Relaxed crystal structures

Hf5CuSn3 (P63/mcm), relaxed in r2SCAN+rVV10:
{"group": "P6_3/mcm", "cell": {"a": 8.516, "c": 5.77}, "sites": [["Hf", "4d", "1/3", "2/3", 0], ["Hf", "6g", 0.2617, 0, 0.25], ["Sn", "6g", 0.6124, 0, 0.25], ["Cu", "2b", 0, 0, 0]]}

Hf6CuSn2 (P-62m), relaxed in r2SCAN+rVV10:
{"group": "P-62m", "cell": {"a": 7.715, "c": 3.609}, "sites": [["Hf", "3f", 0.2458, 0, 0], ["Hf", "3g", 0.6041, 0, 0.5], ["Cu", "1b", 0, 0, 0.5], ["Sn", "2c", "1/3", "2/3", 0]]}

YCuSn (P63mc), relaxed in r2SCAN+rVV10:
{"group": "P6_3mc", "cell": {"a": 4.496, "c": 7.275}, "sites": [["Y", "2a", 0, 0, 0], ["Cu", "2b", "1/3", "2/3", 0.3221], ["Sn", "2b", "1/3", "2/3", 0.7301]]}

YCuSn (P63/mmc), relaxed in r2SCAN+rVV10:
{"group": "P6_3/mmc", "cell": {"a": 4.457, "c": 7.514}, "sites": [["Y", "2a", 0, 0, 0], ["Cu", "2c", "1/3", "2/3", 0.25], ["Sn", "2d", "1/3", "2/3", 0.75]]}

ZrCuSn (P63mc), relaxed in r2SCAN+rVV10:
{"group": "P6_3mc", "cell": {"a": 4.435, "c": 6.533}, "sites": [["Zr", "2a", 0, 0, 0], ["Cu", "2b", "1/3", "2/3", 0.3092], ["Sn", "2b", "1/3", "2/3", 0.7423]]}

ThCuSn (P63/mmc), relaxed in r2SCAN+rVV10:
{"group": "P6_3/mmc", "cell": {"a": 4.406, "c": 8.382}, "sites": [["Th", "2a", 0, 0, 0], ["Cu", "2c", "1/3", "2/3", 0.25], ["Sn", "2d", "1/3", "2/3", 0.75]]}

LaCuSn (P63/mmc), relaxed in r2SCAN+rVV10:
{"group": "P6_3/mmc", "cell": {"a": 4.546, "c": 8.311}, "sites": [["La", "2a", 0, 0, 0], ["Cu", "2c", "1/3", "2/3", 0.25], ["Sn", "2d", "1/3", "2/3", 0.75]]}

Zr6CuSn2 (P-62m), relaxed in r2SCAN+rVV10:
{"group": "P-62m", "cell": {"a": 7.815, "c": 3.677}, "sites": [["Zr", "3f", 0.2465, 0, 0], ["Zr", "3g", 0.601, 0, 0.5], ["Cu", "1b", 0, 0, 0.5], ["Sn", "2c", "1/3", "2/3", 0]]}

Sc6CuSn2 (P-62m), relaxed in r2SCAN+rVV10:
{"group": "P-62m", "cell": {"a": 7.896, "c": 3.694}, "sites": [["Sc", "3f", 0.2436, 0, 0], ["Sc", "3g", 0.6014, 0, 0.5], ["Cu", "1b", 0, 0, 0.5], ["Sn", "2c", "1/3", "2/3", 0]]}

Lu6CuSn2 (P-62m), relaxed in r2SCAN+rVV10:
{"group": "P-62m", "cell": {"a": 8.067, "c": 3.994}, "sites": [["Lu", "3f", 0.2436, 0, 0], ["Lu", "3g", 0.5987, 0, 0.5], ["Cu", "1b", 0, 0, 0.5], ["Sn", "2c", "1/3", "2/3", 0]]}

ScCuSn (P63mc), relaxed in r2SCAN+rVV10:
{"group": "P6_3mc", "cell": {"a": 4.365, "c": 6.853}, "sites": [["Sc", "2a", 0, 0, 0], ["Cu", "2b", "1/3", "2/3", 0.3339], ["Sn", "2b", "1/3", "2/3", 0.7313]]}

Zr6CuSn2 (Cmcm), relaxed in r2SCAN+rVV10:
{"group": "Cmcm", "cell": {"a": 14.862, "b": 8.54, "c": 5.957}, "sites": [["Zr", "4a", 0, 0, 0], ["Zr", "8e", 0.3306, 0, 0], ["Zr", "4c", 0, 0.6433, 0.25], ["Zr", "8g", 0.3441, 0.6783, 0.25], ["Cu", "4c", 0, 0.335, 0.25], ["Sn", "8g", 0.3354, 0.3315, 0.25]]}

Zr6CuSn2 (I4/mcm), relaxed in r2SCAN+rVV10:
{"group": "I4/mcm", "cell": {"a": 6.866, "c": 16.466}, "sites": [["Zr", "8h", 0.1498, 0.6498, 0], ["Zr", "16l", 0.3471, 0.8471, 0.1732], ["Cu", "4a", 0, 0, 0.25], ["Sn", "8f", 0, 0, 0.0897]]}
